Relaxed surfaces of CeTeBr (Pnma)

Miller indices refer to the conventional cell with roughly a = 11.6 Å, b = 4.6 Å, c = 7.8 Å. A slab's termination, or an adsorbate's site, needn't be the most stable one. Unless it was free, the lattice is the bulk crystal's, which may come from another functional.

A (101) slab (8 Br, 8 Ce and 8 Te atoms, net moment 8 μB), relaxed in r2SCAN+rVV10:
24
Lattice="4.6175 0 0 0 14.0043 0 0 0 28.5108" pbc="T T F"
Br 1.154 9.503 7.463
Br 3.463 12.916 9.211
Te 1.154 2.34 9.329
Ce 3.463 9.893 9.289
Te 3.463 7.019 10.61
Ce 3.463 3.773 10.848
Ce 1.154 13.724 11.155
Te 1.154 10.493 11.37
Te 3.463 1.224 12.659
Br 1.154 4.57 12.73
Ce 1.154 7.634 12.803
Br 3.463 9.009 14.196
Br 1.154 12.764 14.315
Ce 3.463 0.134 15.708
Br 3.463 3.199 15.781
Te 1.154 6.545 15.852
Te 3.463 11.28 17.141
Ce 3.463 8.049 17.356
Ce 1.154 3.996 17.662
Te 1.154 0.749 17.9
Te 3.463 5.429 19.182
Ce 1.154 11.88 19.222
Br 1.154 8.857 19.3
Br 3.463 12.27 21.047

A (011) slab (12 Br, 12 Ce and 12 Te atoms, net moment 12 μB), relaxed in r2SCAN+rVV10:
36
Lattice="9.0722 0 0 0 11.6249 0 0 0 26.5166" pbc="T T F"
Br 0.658 1.874 7.519
Br 5.194 3.938 7.519
Te 2.461 7.145 8.57
Te 6.997 10.292 8.57
Ce 7.001 1.885 8.816
Ce 2.465 3.928 8.816
Te 3.975 1.185 9.711
Te 8.511 4.627 9.711
Ce 8.747 7.873 9.818
Ce 4.211 9.564 9.818
Br 5.834 7.219 10.808
Br 1.298 10.219 10.808
Br 7.485 1.418 11.721
Br 2.949 4.394 11.721
Ce 4.591 1.907 12.717
Ce 0.055 3.905 12.717
Te 0.214 7.115 12.837
Te 4.75 10.322 12.837
Te 1.644 1.302 13.68
Te 6.18 4.51 13.68
Ce 6.339 7.72 13.799
Ce 1.803 9.718 13.799
Br 3.445 7.231 14.795
Br 7.981 10.207 14.795
Br 5.096 1.406 15.709
Br 0.56 4.406 15.709
Ce 2.182 2.061 16.699
Ce 6.718 3.752 16.699
Te 6.955 6.998 16.805
Te 2.419 10.44 16.805
Ce 3.929 7.697 17.701
Ce 8.465 9.74 17.701
Te 8.468 1.333 17.946
Te 3.932 4.48 17.946
Br 1.199 7.686 18.997
Br 5.736 9.751 18.997

A (201) slab (12 Br, 12 Ce and 12 Te atoms), relaxed in r2SCAN+rVV10:
36
Lattice="4.6175 0 0 0 19.4698 0 0 0 28.855" pbc="T T F"
Te 3.463 4.508 7.829
Te 1.154 19.169 7.996
Br 1.154 12.103 8.441
Ce 3.463 1.549 8.969
Br 3.463 15.928 8.959
Ce 1.154 5.53 9.657
Ce 3.463 13.116 10.011
Br 3.463 7.591 10.215
Br 1.154 2.772 10.642
Ce 1.154 17.317 10.566
Te 3.463 19.207 11.537
Te 1.154 14.342 11.781
Te 3.463 10.903 12.265
Te 1.154 5.779 12.813
Ce 3.463 7.87 13.332
Br 1.154 17.379 13.894
Br 3.463 2.687 13.957
Ce 1.154 12.182 14.115
Ce 3.463 19.14 14.74
Br 1.154 9.165 14.898
Br 3.463 13.943 14.961
Ce 1.154 3.983 15.523
Te 3.463 6.073 16.042
Te 1.154 0.95 16.59
Te 3.463 16.981 17.074
Te 1.154 12.115 17.318
Br 3.463 9.081 18.213
Ce 3.463 14.005 18.289
Br 1.154 4.261 18.64
Ce 1.154 18.206 18.844
Ce 3.463 6.322 19.198
Ce 1.154 10.303 19.886
Br 1.154 15.395 19.896
Br 3.463 19.219 20.414
Te 3.463 12.153 20.859
Te 1.154 7.344 21.026

A (100) slab (4 Br, 4 Ce and 4 Te atoms, net moment 4 μB), relaxed in r2SCAN+rVV10:
12
Lattice="4.6175 0 0 0 7.8092 0 0 0 24.677" pbc="T T F"
Te 3.463 6.758 7.785
Br 3.463 2.815 7.94
Ce 1.154 0.852 8.684
Ce 3.463 4.878 10.307
Br 1.154 6.808 11.015
Te 1.154 2.844 11.094
Te 3.463 4.966 13.583
Br 3.463 1.002 13.662
Ce 1.154 2.931 14.37
Ce 3.463 6.958 15.993
Br 1.154 4.994 16.737
Te 1.154 1.051 16.892

A (111) slab (12 Br, 12 Ce and 12 Te atoms, net moment 12 μB), relaxed in r2SCAN+rVV10:
36
Lattice="9.0722 0 0 2.3502 12.2856 0 0 0 26.8647" pbc="T T F"
Te 2.153 5.714 7.524
Te 6.807 8.347 8.344
Br 9.707 11.461 8.591
Ce 8.7 5.948 9.063
Br 2.807 1.15 9.318
Ce 4.093 7.092 9.423
Br 5.897 4.584 9.503
Ce 6.945 11.095 9.851
Ce 9.171 0.549 10.499
Te 3.96 10.101 10.538
Br 10.235 7.558 10.886
Te 9.289 3.707 11.296
Te 6.182 0.932 11.641
Ce 6.356 3.961 12.544
Te 4.722 6.703 12.512
Br 7.444 9.669 12.492
Ce 1.803 5.782 13.26
Br 0.604 0.15 13.442
Br 3.439 3.134 13.422
Ce 4.591 9.788 13.604
Ce 9.11 11.609 14.32
Br 8.021 5.901 14.373
Te 10.744 8.867 14.353
Te 6.933 2.352 15.223
Te 6.176 11.863 15.569
Br 5.231 8.012 15.978
Te 2.433 5.469 16.326
Ce 3.945 2.736 16.365
Ce 8.521 4.475 17.014
Ce 2.301 8.478 17.442
Br 9.569 10.986 17.362
Br 1.236 2.135 17.547
Ce 6.766 9.622 17.801
Br 5.758 4.109 18.274
Te 8.659 7.223 18.52
Te 4.24 9.856 19.341

A (301) slab (12 Br, 12 Ce and 12 Te atoms, net moment 4 μB), relaxed in r2SCAN+rVV10:
36
Lattice="4.6175 0 0 0 26.1532 0 0 0 26.0255" pbc="T T F"
Br 3.463 23.457 7.864
Br 1.154 19.604 8.149
Te 3.463 12.487 8.446
Te 3.463 1.026 9.135
Ce 1.154 25.103 9.295
Te 1.154 7.753 9.36
Ce 3.463 20.869 9.517
Ce 3.463 9.753 10.036
Ce 1.154 13.834 10.083
Br 3.463 15.88 10.4
Br 3.463 4.639 10.842
Te 1.154 22.46 10.97
Br 1.154 11.222 11.477
Ce 1.154 6.289 12.145
Br 1.154 26.038 12.09
Ce 3.463 1.92 12.189
Te 3.463 19.322 12.235
Te 3.463 8.272 12.832
Te 1.154 14.543 13.193
Te 1.154 3.492 13.791
Ce 1.154 20.894 13.836
Ce 3.463 16.526 13.881
Br 3.463 22.93 13.935
Br 3.463 11.592 14.548
Te 3.463 0.354 15.055
Br 1.154 18.175 15.184
Br 1.154 6.935 15.625
Ce 3.463 8.98 15.942
Ce 1.154 13.061 15.989
Ce 1.154 1.945 16.508
Te 3.463 15.061 16.665
Ce 3.463 23.864 16.73
Te 1.154 21.788 16.89
Te 1.154 10.327 17.579
Br 3.463 3.21 17.877
Br 1.154 25.511 18.161

A (112) slab (16 Br, 16 Ce and 16 Te atoms, net moment 16 μB), relaxed in r2SCAN+rVV10:
48
Lattice="12.0941 0 0 3.5259 12.0011 0 0 0 25.2487" pbc="T T F"
Br 3.67 2.388 7.46
Te 8.505 8.887 7.692
Te 9.852 2.906 7.786
Br 2.704 8.52 7.845
Ce 5.532 8.371 8.246
Ce 0.788 2.576 8.372
Te 12.71 5.599 8.436
Br 6.47 5.551 8.622
Te 5.139 11.472 8.624
Br 11.228 11.579 8.606
Ce 9.649 5.978 8.776
Ce 8.33 11.913 8.794
Ce 8.999 1.497 10.474
Ce 13.884 7.553 10.623
Te 5.896 2.203 10.738
Br 10.825 8.011 10.756
Br 12.034 2.069 11.101
Te 4.872 8.164 11.215
Te 13.777 10.669 11.427
Te 9.081 4.594 11.513
Br 7.778 10.804 11.507
Br 2.978 4.791 11.566
Ce 6.006 5.242 11.697
Ce 4.745 11.324 11.771
Ce 10.382 6.753 13.477
Ce 5.595 0.833 13.552
Br 8.623 1.284 13.683
Te 2.52 1.481 13.736
Br 7.349 7.273 13.741
Te 13.444 7.408 13.821
Te 10.255 9.912 14.033
Br 11.661 4.006 14.148
Te 5.706 3.872 14.51
Br 4.302 10.066 14.493
Ce 13.337 10.523 14.626
Ce 2.603 4.578 14.775
Ce 1.952 0.097 16.472
Ce 6.797 6.163 16.454
Br 5.131 0.525 16.627
Br 3.899 6.498 16.642
Te 9.988 6.604 16.625
Te 10.985 0.476 16.812
Ce 10.813 3.499 16.876
Ce 9.595 9.705 17.002
Br 12.423 9.556 17.404
Te 1.75 3.169 17.463
Te 6.623 9.19 17.556
Br 7.931 3.688 17.789

A (111) slab (12 Br, 12 Ce and 12 Te atoms, net moment 12 μB), relaxed in r2SCAN+rVV10 with the first 16 atoms held:
36
Lattice="9.0722 0 0 2.3502 12.2856 0 0 0 28.7628" pbc="T T F"
Ce 4.14 7.063 12.353
Br 2.939 1.413 12.505
Br 5.805 4.443 12.497
Ce 6.953 11.079 12.649
Ce 9.139 0.606 13.269
Te 4.012 10.127 13.32
Br 10.341 7.233 13.451
Te 6.198 0.949 14.382
Te 9.268 3.621 14.38
Br 7.475 9.623 15.312
Te 4.732 6.729 15.443
Ce 6.326 3.964 15.494
Ce 1.79 5.777 16.114
Br 0.589 0.127 16.266
Br 3.455 3.157 16.258
Ce 4.603 9.793 16.41
Br 0.479 0.592 7.729
Br 5.182 2.879 8.443
Ce 6.894 0.608 9.078
Te 6.45 11.639 9.544
Ce 2.499 2.068 9.617
Te 2.407 5.194 10.364
Te 8.58 2.469 10.777
Br 9.868 11.039 11.368
Te 6.959 8.05 11.48
Ce 8.69 5.44 11.828
Ce 9.126 11.416 16.935
Te 1.784 8.806 17.283
Br 7.948 5.817 17.395
Te 6.886 2.101 17.986
Te 6.337 11.662 18.399
Ce 3.895 2.503 19.146
Te 2.294 5.217 19.219
Ce 8.572 3.963 19.685
Br 1.211 1.691 20.32
Br 5.915 3.979 21.034

A (213) slab (20 Br, 20 Ce and 20 Te atoms, net moment 20 μB), relaxed in r2SCAN+rVV10:
60
Lattice="14.7459 0 0 -6.2726 13.4565 0 0 0 26.6452" pbc="T T F"
Br 10.254 4.837 7.79
Te 3.386 7.842 8.314
Ce 11.218 7.502 8.601
Te -2.286 10.296 8.677
Br -0.679 6.652 8.762
Br 7.21 12.424 8.873
Te 8.434 8.833 9.184
Ce 5.411 10.022 9.182
Ce 0.757 9.388 9.53
Te 2.885 11.634 9.634
Br 7.867 1.603 9.82
Ce -4.877 11.692 10.073
Te 1.811 3.934 10.258
Br 3.35 0.329 10.375
Ce 9.678 3.707 10.509
Br 12.536 2.801 10.916
Ce 3.931 6.087 10.867
Te 6.982 5.162 11.325
Te 11.039 6.415 11.439
Ce -0.64 5.373 11.624
Br 5.355 8.706 11.757
Br -0.174 11.084 11.926
Te 1.488 7.658 12.008
Ce 8.328 7.866 12.23
Ce 1.991 13.276 12.229
Te 0.156 0.065 12.46
Br -4.343 10.096 12.466
Ce 2.558 2.134 12.693
Br 4.901 12.507 12.953
Te 5.618 1.349 13.238
Te 9.478 2.519 13.407
Br 3.923 4.817 13.692
Ce 12.539 1.734 13.952
Te 0.195 3.804 14.185
Br -1.579 7.228 14.179
Ce 6.833 4.049 14.417
Ce 0.496 9.459 14.415
Te 7.336 9.666 14.638
Br 8.998 6.241 14.719
Br 3.469 8.619 14.889
Ce -5.282 11.952 15.022
Te -2.215 10.91 15.206
Te 1.842 12.163 15.32
Br 2.56 1.067 15.729
Ce 4.893 11.237 15.778
Ce 5.419 0.161 16.136
Br 11.747 3.539 16.27
Te 7.013 13.39 16.387
Ce -1.045 5.633 16.572
Br 7.23 2.265 16.826
Te 5.939 5.691 17.011
Ce 8.067 7.936 17.115
Ce 3.413 7.303 17.463
Te 0.39 8.491 17.461
Br 1.614 4.901 17.772
Br 9.502 10.673 17.883
Te 11.11 7.028 17.968
Ce -2.394 9.823 18.045
Te 5.438 9.483 18.331
Br -1.43 12.487 18.855

A (211) slab (16 Br, 16 Ce and 16 Te atoms, net moment 16 μB), relaxed in r2SCAN+rVV10:
48
Lattice="9.0722 0 0 -4.3719 14.0829 0 0 0 29.5528" pbc="T T F"
Br -3.918 13.431 7.824
Te 4.521 5.712 8.52
Te -0.27 11.71 9.111
Ce 2.527 13.079 9.166
Br 5.156 1.314 9.26
Ce 2.492 0.097 10.007
Te 0.107 7.881 10.009
Ce 2.014 5.465 10.109
Br -0.828 4.078 10.254
Ce 6.435 6.548 10.742
Br 3.121 10.699 10.864
Te 8.613 0.272 11.33
Te 2.575 2.815 11.785
Ce 0.188 10.341 11.932
Br 3.553 6.614 12.253
Te -2.769 9.317 12.475
Br -1.43 12.954 12.68
Ce -0.325 2.859 13.109
Ce 4.77 11.976 13.317
Br 5.832 1.788 13.542
Te 7.048 5.457 13.647
Ce 4.16 4.298 14.177
Br 0.699 8.247 14.245
Te 1.794 11.93 14.326
Te 0.228 0.531 15.227
Br 1.323 4.214 15.308
Ce -2.138 8.163 15.376
Te 4.046 7.004 15.906
Br 5.262 10.673 16.011
Ce 6.324 0.485 16.235
Ce 2.346 9.602 16.443
Br -0.92 13.59 16.873
Te 4.791 3.144 17.078
Br -1.532 5.847 17.3
Ce 1.834 2.12 17.621
Te -0.553 9.646 17.768
Te 2.481 12.189 18.223
Br 7.973 1.762 18.689
Ce 4.659 5.913 18.81
Br 2.85 8.384 19.299
Ce 0.008 6.996 19.444
Te 1.915 4.58 19.544
Ce -0.47 12.364 19.546
Br -3.134 11.147 20.293
Te 2.292 0.751 20.441
Ce 4.195 13.465 20.386
Te 6.573 6.749 21.033
Br 1.568 13.113 21.729

A (001) slab (8 Br, 8 Ce and 8 Te atoms), relaxed in r2SCAN+rVV10:
24
Lattice="4.6175 0 0 0 11.6249 0 0 0 33.1382" pbc="T T F"
Br 1.154 2.438 8.234
Te 3.463 10.133 9.678
Ce 3.463 1.641 9.909
Br 3.463 4.261 11.534
Ce 1.154 9.729 11.744
Te 1.154 1.167 12.023
Te 1.154 7.021 13.38
Ce 1.154 3.854 13.618
Br 3.463 10.166 13.76
Ce 3.463 7.701 15.508
Br 1.154 1.417 15.712
Te 3.463 4.485 15.652
Br 1.154 7.23 17.426
Te 3.463 10.297 17.486
Ce 3.463 1.888 17.63
Br 3.463 4.354 19.378
Ce 1.154 9.667 19.52
Te 1.154 1.209 19.758
Te 1.154 6.98 21.115
Ce 1.154 3.917 21.394
Br 3.463 10.073 21.604
Ce 3.463 7.453 23.229
Te 3.463 4.321 23.46
Br 1.154 8.251 24.904
